Relaxed structures: amorphous In28Hf27Sn24Al21 oxide

A learned potential made each cell by melting and quenching, and DFT then relaxed it at 0 K.

A cell of the glass, with its volume free (Al8Hf10In10O65Sn9), relaxed in r2SCAN+rVV10:
102
Lattice="10.8596 0 0 0 10.8596 0 0 0 10.8596" pbc="T T T"
O 6.877 6.069 0.01
Hf 2.499 6.603 0.044
Al 7.952 9.132 0.22
O 6.521 2.26 0.385
O 4.019 2.787 0.419
O 6.317 8.658 0.369
O 0.4 10.757 0.454
Sn 6.089 4.24 0.562
O 1.832 4.608 0.573
O 9.289 8.022 0.706
O 3.69 8.069 0.744
Al 5.042 1.353 0.901
O 4.223 5.577 0.902
O 8.434 10.692 0.897
Sn 0.285 8.754 1.059
O 4.042 10.737 1.144
O 7.826 4.332 1.581
In 8.448 6.287 1.592
O 1.882 2.292 1.738
O 10.303 5.085 1.665
O 1.206 7.088 1.732
Sn 3.321 3.978 1.95
In 5.264 7.342 1.937
O 9.945 1.648 2.128
Sn 0.807 0.727 2.422
Al 8.555 0.551 2.505
O 5.273 3.978 2.456
O 5.051 1.395 2.742
O 7.207 7.329 2.761
O 10.803 9.669 2.792
In 9.127 3.434 2.864
Al 4.27 10.623 3.005
O 7.682 1.923 3.12
O 5.261 9.182 3.079
O 2.441 10.687 3.17
Sn 0.653 5.891 3.301
O 2.384 4.707 3.492
Hf 6.071 2.788 3.93
O 4.825 6.623 3.953
O 8.477 10.435 3.968
O 9.896 6.854 4.119
O 10.484 4.316 4.309
O 0.559 1.301 4.432
O 7.678 4.23 4.434
In 6.308 8.097 4.545
O 1.831 6.852 4.603
In 9.864 8.96 4.627
O 4.184 10.798 4.858
O 4.786 3.899 5.124
Hf 3.582 5.699 5.138
Hf 2.18 0.133 5.178
O 6.32 1.464 5.48
Hf 8.762 5.441 5.534
Hf 0.641 3.039 5.625
O 1.019 9.377 5.554
O 7.818 7.156 5.739
O 2.484 2.081 5.76
In 8.317 0.711 5.87
Al 1.727 7.859 6.022
O 1.972 4.583 6.115
O 9.49 2.438 6.343
O 6.042 9.218 6.305
O 3.423 7.651 6.414
O 9.123 9.723 6.424
Hf 5.179 0.12 6.586
In 5.647 3.965 7.018
O 3.013 0.013 7.142
O 10.191 4.999 7.107
O 4.417 5.6 7.091
O 7.634 4.642 7.209
O 0.899 7.218 7.413
O 0.798 2.668 7.642
In 7.74 8.701 7.575
O 6.962 0.418 7.699
Hf 2.803 2.036 7.755
O 4.903 2.063 7.753
Al 4.449 7.379 7.904
In 2.241 5.364 7.983
Hf 9.827 3.236 8.28
Al 10.473 6.399 8.272
O 6.206 7.275 8.322
O 8.906 7.108 8.459
O 0.1 10.765 8.49
O 4.039 9.102 8.729
In 1.911 9.871 8.851
O 2.866 3.643 8.981
Sn 7.461 5.765 8.967
O 3.364 6.641 9.147
Hf 6.555 1.771 9.179
O 8.654 1.824 9.236
O 6.26 3.949 9.277
O 2.527 0.99 9.511
O 8.382 9.635 9.453
O 0.67 5.827 9.625
O 9.226 4.728 9.663
Sn 9.7 0.227 9.944
O 5.461 0.43 10.085
O 0.109 2.984 10.17
O 1.394 8.394 10.291
Sn 2.056 2.605 10.585
Sn 4.665 9.494 10.579
Al 10.774 4.666 10.809

A cell of the glass, with its volume free (Al7Hf10In11O65Sn9), relaxed in r2SCAN+rVV10:
102
Lattice="10.8033 0 0 0 10.8033 0 0 0 10.8033" pbc="T T T"
O 5.236 7.194 0.188
O 8.315 7.166 0.412
Al 9.278 5.548 0.5
O 0.425 1.05 0.638
In 6.841 2.864 0.649
O 7.181 9.554 0.638
Sn 5.377 10.392 0.754
O 3.478 0.394 0.912
O 7.61 4.767 1.081
O 2.144 5.371 1.383
Sn 3.69 7.29 1.481
Hf 8.835 8.797 1.681
O 0.087 9.401 1.699
Sn 3.458 3.876 1.906
O 5.275 3.161 2.149
O 9.976 5.156 2.089
O 4.534 9.018 2.078
Al 10.661 0.527 2.226
O 2.386 2.255 2.331
O 4.509 5.662 2.341
O 8.917 10.785 2.398
O 5.846 0.327 2.627
O 7.781 2.433 2.605
O 2.169 7.571 2.857
In 3.365 0.264 2.969
In 0.811 6.001 2.969
O 10.451 2.142 3.092
O 7.506 8.283 3.1
Al 7.506 0.789 3.156
O 10.084 7.544 3.231
Hf 9.122 3.787 3.257
O 1.18 0.176 3.466
In 5.925 4.669 3.576
In 0.771 8.934 3.754
O 7.812 5.358 3.867
In 5.893 9.231 3.915
Hf 1.4 2.44 4.092
O 2.984 3.991 4.058
O 0.368 4.361 4.233
O 3.959 9.556 4.504
In 8.536 7.214 4.606
O 7.288 10.771 4.712
O 3.02 1.211 4.88
O 6.166 3.085 5.045
O 9.015 3.452 5.246
O 4.903 5.754 5.241
O 9.63 9.264 5.403
Al 3.343 4.903 5.519
O 1.567 8.612 5.678
O 6.807 8.186 5.82
In 4.566 2.143 5.884
O 0.771 2.496 6.099
O 1.87 5.717 6.109
O 9.702 6.201 6.066
Sn 3.046 10.053 6.179
Hf 10.626 4.329 6.267
Hf 7.998 10.165 6.503
Sn 7.496 3.158 6.598
O 3.495 3.675 6.784
Hf 5.939 6.587 6.807
O 4.604 0.287 6.892
O 7.389 5.226 6.936
O 7.301 1.214 7.034
Sn 0.054 9.156 7.011
O 1.391 10.78 7.009
Al 0.335 1.361 7.361
O 9.769 0.151 7.56
O 9.326 3.093 7.577
Sn 2.418 6.787 7.698
O 3.383 8.616 7.714
O 4.36 6.074 7.839
O 9.04 8.354 7.799
O 5.759 2.904 7.882
Hf 8.987 6.334 7.953
O 10.616 5.056 8.229
O 6.901 9.975 8.189
O 0.786 7.814 8.34
Hf 5.724 0.854 8.529
O 6.946 6.994 8.679
Hf 4.019 3.763 8.814
O 3.72 1.754 9.022
O 0.603 1.93 8.998
O 2.442 5.233 8.992
Al 9.475 3.635 9.256
Al 3.297 9.18 9.434
O 8.465 5.127 9.554
In 7.689 8.761 9.597
O 4.818 9.944 9.663
O 1.864 10.203 9.668
In 9.765 0.771 9.941
O 8.46 2.333 10.009
O 5.427 4.304 10.163
O 9.55 9.547 10.321
Sn 2.169 1.311 10.383
O 6.087 1.201 10.525
Sn 1.202 4.944 10.451
Hf 6.572 5.917 10.493
O 2.705 7.901 10.566
In 0.666 8.593 10.577
O 2.686 3.354 10.671
O 10.369 3.958 10.745
O 0.007 6.564 10.761

A cell of the glass, with its volume free (Al8Hf10In10O65Sn9), relaxed in r2SCAN+rVV10:
102
Lattice="10.8019 0 0 0 10.8019 0 0 0 10.8019" pbc="T T T"
O 10.631 5.481 0.086
O 2.308 6.811 0.055
O 4.837 3.678 0.244
O 7.251 2.494 0.316
In 3.077 4.662 0.293
In 2.514 9.377 0.257
Al 5.829 10.239 0.378
Al 8.924 5.895 0.662
O 4.88 0.95 0.906
Hf 8.533 8.868 0.992
O 4.44 9.282 1.029
Sn 8.807 1.247 1.102
Hf 0.202 3.662 1.189
O 7.278 10.629 1.375
O 7.19 6.221 1.496
In 5.514 7.574 1.517
O 4.383 5.837 1.621
In 6.049 4.363 1.737
O 9.108 4.396 1.757
O 0.078 1.7 1.986
O 9.474 7.245 1.996
O 1.802 4.708 2.087
O 1.949 8.868 2.246
In 2.638 6.777 2.343
O 9.533 10.026 2.43
Al 4.576 1.346 2.587
O 7.115 8.468 2.682
O 2.892 0.815 2.891
O 8.219 1.696 3.015
O 4.926 3.001 3.052
Hf 8.02 6.717 3.424
O 4.195 7.889 3.365
In 0.069 8.654 3.402
O 7.041 4.768 3.535
In 7.606 10.413 3.518
O 5.346 0.043 3.559
Hf 8.707 3.581 3.646
O 10.777 3.571 3.61
Sn 3.255 9.729 3.64
O 1.099 6.816 3.733
Sn 1.078 1.532 3.767
Sn 1.39 4.888 4.243
O 9.084 8.334 4.438
O 1.328 10.258 4.437
O 3.457 5.39 4.51
O 2.244 3.037 4.574
O 9.152 5.486 4.612
Sn 4.297 3.555 4.918
O 6.896 7.087 5.255
In 4.7 7.207 5.292
Al 5.297 0.008 5.443
O 10.713 1.247 5.435
O 4.373 1.577 5.39
O 8.254 3.149 5.546
O 4.124 9.425 5.46
O 7.023 10.198 5.558
O 5.802 4.524 5.994
O 0.845 5.386 6.129
Hf 7.925 5.12 6.235
Sn 8.264 8.465 6.238
O 0.75 8.462 6.399
Hf 0.607 10.409 6.581
In 9.741 2.422 6.851
Al 0.213 6.897 6.898
O 9.258 10.092 6.914
O 3.682 3.459 6.982
O 9.241 6.845 6.956
O 3.987 6.553 7.094
O 5.445 0.51 7.207
O 2.301 0.739 7.199
Al 3.901 1.532 7.174
O 9.014 4.25 7.74
In 1.842 4.46 7.653
O 6.825 5.95 7.737
Hf 7.266 0.001 7.857
Hf 5.129 4.849 7.936
O 0.648 2.872 8.015
O 7.191 8.714 7.991
O 8.338 1.635 8.212
O 0.232 0.229 8.49
O 1.065 6.579 8.472
O 6.232 3.317 8.72
Sn 3.352 7.17 8.919
O 3.757 1.772 9.012
O 3.273 5.052 9.014
O 3.139 9.066 9.106
Hf 1.724 1.585 9.175
Sn 7.155 7.125 9.325
Hf 8.257 3.41 9.424
O 6.283 0.232 9.636
O 5.207 6.542 9.583
Al 0.004 10.225 10.001
Sn 5.437 2.05 10.12
O 7.856 5.22 10.124
Al 0.568 6.894 10.172
O 8.926 7.456 10.29
O 0.44 8.618 10.49
O 9.766 2.586 10.612
O 1.68 3.167 10.587
O 9.209 10.492 10.599
O 1.408 0.292 10.701
O 6.687 8.608 10.765

A cell of the glass, with its volume free (Al8Hf10In10O63Sn8), relaxed in r2SCAN+rVV10:
99
Lattice="10.6496 0 0 0 10.6496 0 0 0 10.6496" pbc="T T T"
O 2.405 2.526 0.027
Al 7.99 5.52 0.022
Sn 1.731 9.456 0.139
O 6.654 9.758 0.101
O 5.334 1.747 0.308
O 1.698 5.435 0.306
Hf 9.859 0.955 0.457
O 9.686 5.278 0.598
O 9.801 8.395 0.585
Sn 0.696 3.726 0.696
O 3.541 10.065 0.792
O 6.507 5.121 0.935
O 5.507 7.611 1.057
Sn 0.34 6.778 1.155
Hf 3.547 1.424 1.365
Hf 7.975 8.59 1.388
O 0.848 0.079 1.563
In 6.665 0.781 1.694
Al 5.877 3.729 1.802
O 1.664 8.131 1.803
O 8.669 10.62 1.759
O 10.103 2.342 1.941
O 4.206 3.259 2.128
O 7.223 2.694 2.173
Al 6.016 6.392 2.342
In 4.739 9.101 2.392
O 7.73 6.942 2.515
O 1.328 3.797 2.576
O 4.863 0.565 2.824
O 6.865 9.563 2.887
O 2.569 1.473 3.124
O 10.489 6.111 3.107
O 5.634 4.833 3.26
O 9.44 8.635 3.352
In 0.895 9.336 3.38
Hf 0.672 1.974 3.62
O 5.135 7.368 3.579
In 8.487 3.04 3.749
O 2.618 5.624 3.731
Al 8.39 10.038 3.74
O 3.196 9.311 3.771
Al 8.933 6.66 3.871
Sn 3.65 3.921 3.987
Al 0.92 4.938 4.022
O 8.05 5.109 4.218
O 9.184 0.926 4.275
O 10.294 3.447 4.6
In 3.347 7.325 4.66
Hf 3.408 0.385 4.751
O 1.323 7.953 4.833
O 1.203 0.404 4.903
O 1.907 3.341 4.916
Al 6.446 4.721 4.883
O 6.786 2.964 4.994
O 4.218 2.284 5.104
O 7.823 9.58 5.38
O 4.62 5.035 5.539
O 9.05 6.981 5.702
O 0.769 5.464 5.793
O 5.359 10.634 5.779
Sn 5.787 1.896 6.291
Sn 0.347 7.37 6.413
O 4.585 7.831 6.441
In 9.016 0.236 6.466
O 2.903 10.022 6.528
O 6.768 5.085 6.611
Hf 0.733 3.55 6.654
Hf 6.405 9.078 6.702
O 9.473 4.082 7.126
O 10.558 9.363 7.074
O 10.336 1.604 7.242
Sn 5.082 5.976 7.281
O 7.455 1.473 7.375
O 2.129 2.062 7.392
Sn 8.452 5.78 7.378
O 2.155 7.403 7.439
Hf 1.336 0.214 7.536
Al 3.481 8.826 7.806
O 6.601 7.234 7.925
O 5.017 2.13 8.127
O 7.894 9.511 8.083
O 9.966 6.829 8.178
O 1.593 4.52 8.26
O 5.245 9.642 8.362
In 8.782 2.796 8.608
O 4.114 5.007 8.702
In 3.26 3.043 8.809
O 2.493 9.906 8.927
O 7.901 4.733 9.108
Hf 2.331 6.212 9.09
O 4.026 7.528 9.119
In 9.605 8.687 9.064
In 6.264 0.761 9.249
O 0.119 10.439 9.62
Hf 5.894 8.128 9.772
O 1.157 7.695 9.939
O 10.411 2.662 9.982
O 8.119 1.386 10.058
O 7.707 7.271 10.327

A cell of the glass, with its volume free (Al8Hf10In10O65Sn9), relaxed in r2SCAN+rVV10:
102
Lattice="10.6574 0 0 0 10.6574 0 0 0 10.6574" pbc="T T T"
O 3.147 0.811 0.066
In 0.884 7.756 0.092
O 6.469 3.842 0.223
O 5.799 6.708 0.16
Al 4.194 7.726 0.175
O 7.811 9.858 0.243
Al 6.242 10.553 0.289
Al 9.439 10.526 0.376
Al 10.217 2.957 0.545
O 5.125 9.224 0.537
Sn 4.875 4.976 0.872
O 3.442 6.28 1.085
O 2.762 8.584 1.084
O 10.393 9.238 1.066
O 5.453 1.16 1.245
O 9.773 1.363 1.297
O 3.86 3.269 1.327
O 9.207 4.201 1.275
O 8.161 7.649 1.717
Sn 3.713 10.338 1.724
O 0.919 3.474 1.821
Al 7.581 4.107 1.94
O 0.805 6.737 2.018
O 7.541 2.457 2.552
O 5.995 4.901 2.592
Al 9.648 8.643 2.571
O 2.477 0.913 2.807
In 10.408 5.052 2.837
Hf 2.548 2.922 2.863
Hf 2.763 7.132 2.863
O 8.69 10.143 3.025
O 5.041 7.384 3.202
Sn 9.161 1.49 3.274
O 8.263 5.283 3.279
O 5.131 10.373 3.256
Hf 7.092 7.013 3.361
In 5.965 1.53 3.454
O 3.027 9.078 3.57
O 0.36 9.027 3.691
O 3.382 5.238 3.799
O 8.994 7.741 4.045
O 4.371 2.708 4.104
O 0.11 0.966 4.373
O 9.642 3.142 4.386
Hf 1.652 10.321 4.45
O 1.704 6.975 4.548
O 1.605 3.56 4.558
Sn 5.163 4.553 4.57
In 4.848 8.919 4.667
Al 8.267 9.757 4.733
O 7.671 0.845 4.789
O 6.925 8.618 4.842
O 10.434 5.608 5.01
O 6.534 5.966 5.165
O 6.757 3.36 5.265
In 8.508 4.648 5.367
Hf 10.593 7.776 5.374
O 2.31 1.296 5.626
Hf 1.922 5.307 5.641
Hf 0.421 2.369 5.877
O 9.507 9.626 6.01
O 1.553 9.112 6.057
O 5.319 0.972 6.256
O 4.004 4.18 6.321
Sn 3.801 2.188 6.503
Sn 7.219 1.836 6.593
O 5.01 8.395 6.649
O 3.228 6.525 6.689
In 6.817 7.292 6.811
O 8.929 7.442 6.938
O 9.193 2.206 6.961
O 1.244 3.956 7.11
O 0.788 6.845 7.12
O 7.478 0.013 7.415
O 8.884 4.761 7.467
O 0.674 1.253 7.593
Sn 2.531 8.234 7.629
In 5.48 10.043 7.88
O 3.415 10.065 7.874
Hf 8.953 9.445 7.96
O 6.358 2.87 8.135
In 4.398 5.647 8.111
O 6.384 5.676 8.071
Sn 9.915 6.253 8.372
O 3.329 2.183 8.47
Al 9.977 1.867 8.613
O 7.053 8.54 8.622
In 1.963 0.412 9.007
Sn 7.552 4.201 9.035
In 1.843 4.002 9.137
O 1.296 9.001 9.073
O 3.683 7.399 9.162
O 9.697 0.21 9.304
O 5.722 0.68 9.477
O 9.513 8.019 9.462
O 8.978 2.901 9.68
O 3.932 4.337 9.675
O 0.756 5.759 9.675
O 8.395 5.862 9.838
O 0.707 2.453 9.875
Hf 4.608 2.202 10.197
Hf 7.604 7.638 10.428

A cell of the glass, with its volume free (Al7Hf10In11O65Sn9), relaxed in r2SCAN+rVV10:
102
Lattice="10.7673 0 0 0 10.7673 0 0 0 10.7673" pbc="T T T"
O 10.205 0.253 0.146
O 4.858 2.155 0.118
O 9.782 4.138 0.146
O 3.095 4.074 0.205
Sn 2.073 9.349 0.295
O 7.551 2.144 0.514
O 1.037 2.513 0.635
O 3.033 0.234 0.831
O 7.809 6.269 0.786
O 2.904 7.722 0.978
O 5.862 4.154 1.361
O 0.885 5.684 1.384
Al 8.271 7.994 1.389
Al 10.316 10.277 1.747
Sn 5.979 6.248 1.822
O 0.776 9.012 1.822
O 5.988 0.545 1.864
In 9.551 5.127 1.966
O 6.583 8.203 2.024
O 8.681 9.693 1.953
Sn 6.843 2.657 2.33
In 3.728 3.962 2.307
Al 0.949 2.303 2.402
O 4.079 6.002 2.392
O 9.257 7.119 2.542
O 2.676 2.24 2.732
Hf 2.013 6.894 2.68
In 4.027 0.62 2.797
O 0.252 0.724 2.793
Sn 7.04 9.937 3.136
O 10.68 3.519 3.19
O 8.154 4.067 3.302
O 7.945 1.289 3.394
O 5.215 2.793 3.587
O 2.405 5.01 3.755
O 6.253 5.877 3.888
O 0.524 6.869 4.031
O 3.219 7.766 4.05
O 5.366 10.274 4.115
O 2.744 10.394 4.083
Al 9.657 7.674 4.154
O 7.919 8.648 4.445
Sn 0.908 10.672 4.641
Sn 8.949 2.403 4.734
In 4.193 6.034 4.668
In 0.551 4.822 4.76
O 10.265 9.314 4.791
Al 7.589 5.323 4.92
O 10.764 1.592 5.195
O 9.156 6.245 5.204
Al 5.436 3.148 5.339
In 4.115 9.119 5.262
O 7.229 3.467 5.558
O 4.381 4.422 5.978
O 8.418 0.96 6.143
O 9.81 3.663 6.124
O 5.093 1.659 6.151
In 8.489 9.598 6.189
O 4.686 7.348 6.353
O 1.708 0.373 6.482
O 2.206 2.745 6.595
O 1.253 5.37 6.6
O 7.042 5.609 6.644
O 1.19 8.215 6.772
O 6.551 9.771 7.019
In 10.539 6.818 7.127
O 3.732 9.942 7.114
Hf 0.292 2.022 7.244
Hf 3.518 1.293 7.326
In 6.791 1.075 7.421
Al 5.61 6.275 7.367
Hf 8.129 4.069 7.688
Hf 2.681 4.423 7.658
O 9.156 8.459 7.816
Hf 1.729 9.623 7.93
O 10.606 0.125 7.991
O 9.437 2.657 8.402
O 6.578 2.92 8.359
O 4.451 5.379 8.419
O 9.335 5.727 8.408
O 6.304 7.433 8.547
Hf 5.237 9.217 8.479
O 5.132 0.559 8.729
O 3.827 2.913 8.684
O 1.244 3.247 8.856
O 2.347 0.675 8.982
O 1.85 5.773 9.173
O 7.961 0.404 9.313
O 7.171 4.893 9.332
O 3.271 8.712 9.268
Sn 9.537 9.825 9.342
Sn 7.923 6.721 9.505
O 0.698 8.995 9.637
Hf 5.382 4.017 9.881
In 3.491 6.719 10.013
O 5.911 9.479 10.324
Hf 2.844 1.988 10.39
In 9.418 2.131 10.389
Sn 6.24 0.644 10.548
Hf 1.002 4.499 10.516
O 8.768 8.293 10.451
O 5.261 6.038 10.697
